Relaxed structures: Rh(001) on Hf-ended SrHfO3(101) (orthorhombic perovskite structure)

The metal film is strained to fit the substrate, and the learned potential PET-MAD placed it. DFT then relaxed the substrate's upper half and the film's two nearest planes, with the rest of the film rigid.

The substrate's slab alone (12 Hf, 36 O and 12 Sr atoms), relaxed in r2SCAN+rVV10:
60
Lattice="0 -8.1393 0 8.1563 0 0 0 0 29.2308" pbc="T T F"
O 6.045 -7.808 5.519
O 6.045 -4.402 5.519
O 2.281 -3.724 5.5
O 2.281 -0.348 5.5
Sr 0.369 -2.035 5.574
Sr 4.061 -2.036 5.59
Sr 4.154 -6.105 5.717
Sr 7.92 -6.105 5.688
O 1.788 -6.105 7.154
O 0.062 -3.698 7.348
O 0.062 -0.373 7.348
O 5.749 -2.035 7.35
Hf 2.1 -8.119 7.498
Hf 2.1 -4.091 7.498
Hf 6.171 -4.058 7.513
Hf 6.171 -0.013 7.513
O 4.136 -7.763 7.739
O 4.136 -4.447 7.739
O 6.572 -6.105 7.79
O 2.399 -2.035 7.832
Sr 0.141 -2.035 9.475
Sr 4.247 -2.035 9.549
O 1.866 -7.838 9.585
O 1.866 -4.372 9.585
O 6.409 -3.755 9.592
O 6.409 -0.316 9.592
Sr 4.013 -6.105 9.701
Sr 8.139 -6.105 9.743
O 5.948 -6.104 11.267
O 4.13 -3.784 11.392
O 1.767 -2.034 11.365
O 4.131 -0.284 11.392
Hf 2.083 -4.062 11.611
Hf 6.18 -4.064 11.605
Hf 2.083 -0.006 11.611
Hf 6.18 -0.004 11.605
O 0.053 -7.83 11.862
O 2.426 -6.104 11.901
O 0.053 -4.377 11.862
O 6.386 -2.034 12.01
O 5.926 -7.823 13.66
O 5.925 -4.379 13.66
O 2.294 -3.724 13.673
Sr 4.248 -2.034 13.675
O 2.293 -0.346 13.673
Sr 0.015 -6.103 13.838
Sr 0.102 -2.034 13.752
Sr 4.054 -6.102 13.876
O 2.03 -6.103 15.45
O 0.045 -4.026 15.396
O 6.149 -2.033 15.4
O 0.045 -0.04 15.395
Hf 6.145 -8.102 15.587
Hf 6.145 -4.102 15.587
Hf 2.103 -4.004 15.608
Hf 2.103 -0.063 15.608
O 4.123 -8.089 15.781
O 4.123 -4.116 15.782
O 6.286 -6.102 15.916
O 2.034 -2.033 16.039

The strained film alone (36 Rh atoms), relaxed in r2SCAN+rVV10:
36
Lattice="0 -8.1393 0 8.1563 0 0 0 0 29.2308" pbc="T T F"
Rh 0.343 -5.671 18.216
Rh 3.062 -5.671 18.216
Rh 5.781 -5.671 18.216
Rh 0.343 -2.958 18.216
Rh 3.062 -2.958 18.216
Rh 5.781 -2.958 18.216
Rh 0.343 -0.245 18.216
Rh 3.062 -0.245 18.216
Rh 5.781 -0.245 18.216
Rh 1.698 -7.026 20.008
Rh 4.417 -7.026 20.008
Rh 7.136 -7.026 20.008
Rh 1.698 -4.313 20.008
Rh 4.417 -4.313 20.008
Rh 7.136 -4.313 20.008
Rh 1.698 -1.6 20.008
Rh 4.417 -1.6 20.008
Rh 7.136 -1.6 20.008
Rh 0.338 -5.669 21.878
Rh 3.057 -5.669 21.878
Rh 5.776 -5.669 21.878
Rh 0.338 -2.956 21.878
Rh 3.057 -2.956 21.878
Rh 5.776 -2.956 21.878
Rh 0.338 -0.243 21.878
Rh 3.057 -0.243 21.878
Rh 5.776 -0.243 21.878
Rh 1.698 -7.026 23.772
Rh 4.416 -7.026 23.772
Rh 7.135 -7.026 23.772
Rh 1.698 -4.313 23.772
Rh 4.416 -4.313 23.772
Rh 7.135 -4.313 23.772
Rh 1.698 -1.599 23.772
Rh 4.416 -1.599 23.772
Rh 7.135 -1.599 23.772
